Relaxed surfaces of GaIn3S6 (I41/amd)

Miller indices refer to the conventional cell with roughly a = 7.5 Å, c = 31.8 Å. A slab's termination, or an adsorbate's site, needn't be the most stable one. Unless it was free, the lattice is the bulk crystal's, which may come from another functional.

A (001) slab (4 Ga, 12 In and 24 S atoms), relaxed in r2SCAN+rVV10:
40
Lattice="7.4874 0 0 0 7.4874 0 0 0 27.8254" pbc="T T F"
S 0 3.817 7.006
S 0 7.414 7.006
S 3.744 3.888 7.366
S 3.744 7.343 7.366
In 1.827 5.616 7.525
In 5.66 5.616 7.525
Ga 0 1.872 8.323
S 1.799 1.872 9.82
S 5.688 1.872 9.82
In 3.744 0.064 9.868
In 3.744 3.68 9.868
S 1.854 5.616 10.064
S 5.634 5.616 10.064
Ga 0 5.616 11.4
S 3.744 0.061 12.385
S 3.744 3.683 12.385
In 1.975 1.872 12.497
In 5.512 1.872 12.497
S 0 0.07 12.672
S 0 3.673 12.672
S 1.801 1.872 15.153
S 5.686 1.872 15.153
In 0 3.847 15.328
In 0 7.384 15.328
S 1.811 5.616 15.441
S 5.677 5.616 15.441
Ga 3.744 1.872 16.425
S 3.744 0.018 17.761
S 3.744 3.725 17.761
S 0 0.073 18.005
S 0 3.671 18.005
In 1.808 5.616 17.958
In 5.679 5.616 17.958
Ga 0 1.872 19.502
In 3.744 0.045 20.3
In 3.744 3.699 20.3
S 2.016 5.616 20.459
S 5.471 5.616 20.459
S 1.945 1.872 20.82
S 5.542 1.872 20.82

A (001) slab with H added as an adsorbate (4 Ga, 1 H, 12 In and 24 S atoms), relaxed in r2SCAN+rVV10 with the first 20 atoms held:
41
Lattice="7.4874 0 0 0 7.4874 0 0 0 27.8254" pbc="T T F"
S 0 3.817 5.756
S 0 7.414 5.756
S 3.744 3.888 6.116
S 3.744 7.343 6.116
In 1.827 5.616 6.275
In 5.66 5.616 6.275
Ga 0 1.872 7.073
In 3.744 0.064 8.618
S 1.799 1.872 8.57
S 5.688 1.872 8.57
In 3.744 3.68 8.618
S 1.854 5.616 8.814
S 5.634 5.616 8.814
Ga 0 5.616 10.15
S 3.744 0.061 11.135
S 3.744 3.683 11.135
In 1.975 1.872 11.247
In 5.512 1.872 11.247
S 0 0.07 11.422
S 0 3.673 11.422
S 1.803 1.872 13.934
S 5.693 1.872 13.94
In 0.009 7.374 14.05
In 0.005 3.856 14.052
S 1.849 5.613 14.131
S 5.665 5.617 14.195
Ga 3.745 1.874 15.168
S 3.757 0.026 16.583
S 3.76 3.721 16.586
In 1.871 5.613 16.624
In 5.674 5.622 16.7
S 0.035 0.04 16.758
S 0.03 3.709 16.763
Ga 0.087 1.872 18.227
In 3.838 0.192 19.121
In 3.866 3.546 19.122
S 2.011 5.625 19.263
S 5.354 5.62 19.253
H 0.662 5.676 19.42
S 1.984 1.882 19.619
S 5.716 1.862 19.633

A (001) slab with H added as an adsorbate (4 Ga, 1 H, 12 In and 24 S atoms), relaxed in r2SCAN+rVV10 with the first 20 atoms held:
41
Lattice="7.4874 0 0 0 7.4874 0 0 0 27.8254" pbc="T T F"
S 0 3.817 5.756
S 0 7.414 5.756
S 3.744 3.888 6.116
S 3.744 7.343 6.116
In 1.827 5.616 6.275
In 5.66 5.616 6.275
Ga 0 1.872 7.073
In 3.744 0.064 8.618
S 1.799 1.872 8.57
S 5.688 1.872 8.57
In 3.744 3.68 8.618
S 1.854 5.616 8.814
S 5.634 5.616 8.814
Ga 0 5.616 10.15
S 3.744 0.061 11.135
S 3.744 3.683 11.135
In 1.975 1.872 11.247
In 5.512 1.872 11.247
S 0 0.07 11.422
S 0 3.673 11.422
S 1.82 1.872 13.93
S 5.688 1.872 13.925
In 0.012 3.855 14.051
S 1.856 5.616 14.122
In 0.011 7.376 14.052
S 5.676 5.616 14.245
Ga 3.757 1.87 15.188
S 3.784 0.044 16.626
S 3.783 3.701 16.62
In 1.889 5.618 16.616
S 0.048 0.053 16.715
S 0.05 3.692 16.712
In 5.696 5.616 16.765
Ga 0.233 1.874 18.134
In 3.595 3.8 19.174
S 1.811 5.611 19.181
In 3.59 7.424 19.185
S 5.619 1.871 19.302
S 5.43 5.613 19.309
S 1.962 1.873 19.668
H 6.077 1.894 20.565

A (001) slab (4 Ga, 12 In and 24 S atoms), relaxed in HSE06+D4 with the first 20 atoms held:
40
Lattice="7.4874 0 0 0 7.4874 0 0 0 27.8254" pbc="T T F"
S 0 3.817 5.756
S 0 7.414 5.756
S 3.744 3.888 6.116
S 3.744 7.343 6.116
In 1.827 5.616 6.275
In 5.66 5.616 6.275
Ga 0 1.872 7.073
In 3.744 0.064 8.618
S 1.799 1.872 8.57
S 5.688 1.872 8.57
In 3.744 3.68 8.618
S 1.854 5.616 8.814
S 5.634 5.616 8.814
Ga 0 5.616 10.15
S 3.744 0.061 11.135
S 3.744 3.683 11.135
In 1.975 1.872 11.247
In 5.512 1.872 11.247
S 0 0.07 11.422
S 0 3.673 11.422
S 1.792 1.872 13.879
S 5.695 1.872 13.879
In 0 3.852 14.051
In 0 7.379 14.051
S 1.8 5.616 14.171
S 5.687 5.616 14.171
Ga 3.744 1.872 15.133
S 3.744 0.017 16.457
S 3.744 3.727 16.457
S 0 0.071 16.705
S 0 3.673 16.705
In 1.804 5.616 16.662
In 5.683 5.616 16.662
Ga 0 1.872 18.183
In 3.744 0.049 18.977
In 3.744 3.694 18.977
S 2.029 5.616 19.137
S 5.459 5.616 19.137
S 1.952 1.872 19.497
S 5.536 1.872 19.497

A (001) slab with H added as an adsorbate (4 Ga, 1 H, 12 In and 24 S atoms), relaxed in HSE06+D4 with the first 20 atoms held:
41
Lattice="7.4874 0 0 0 7.4874 0 0 0 27.8254" pbc="T T F"
S 0 3.817 5.756
S 0 7.414 5.756
S 3.744 3.888 6.116
S 3.744 7.343 6.116
In 1.827 5.616 6.275
In 5.66 5.616 6.275
Ga 0 1.872 7.073
In 3.744 0.064 8.618
S 1.799 1.872 8.57
S 5.688 1.872 8.57
In 3.744 3.68 8.618
S 1.854 5.616 8.814
S 5.634 5.616 8.814
Ga 0 5.616 10.15
S 3.744 0.061 11.135
S 3.744 3.683 11.135
In 1.975 1.872 11.247
In 5.512 1.872 11.247
S 0 0.07 11.422
S 0 3.673 11.422
S 1.768 1.871 13.908
S 5.696 1.868 13.914
In 7.477 3.858 14.004
In 7.486 7.365 14.001
S 1.813 5.607 14.109
S 5.677 5.616 14.166
Ga 3.731 1.872 15.117
S 3.734 3.755 16.487
S 3.727 7.472 16.484
In 1.846 5.606 16.593
S 0.009 0.02 16.714
S 7.486 3.723 16.721
In 5.648 5.624 16.655
Ga 0.055 1.869 18.118
In 3.789 0.182 18.983
In 3.85 3.536 18.981
S 5.26 5.616 19.212
S 1.99 5.631 19.25
H 0.642 5.709 19.348
S 5.675 1.845 19.505
S 1.988 1.891 19.493
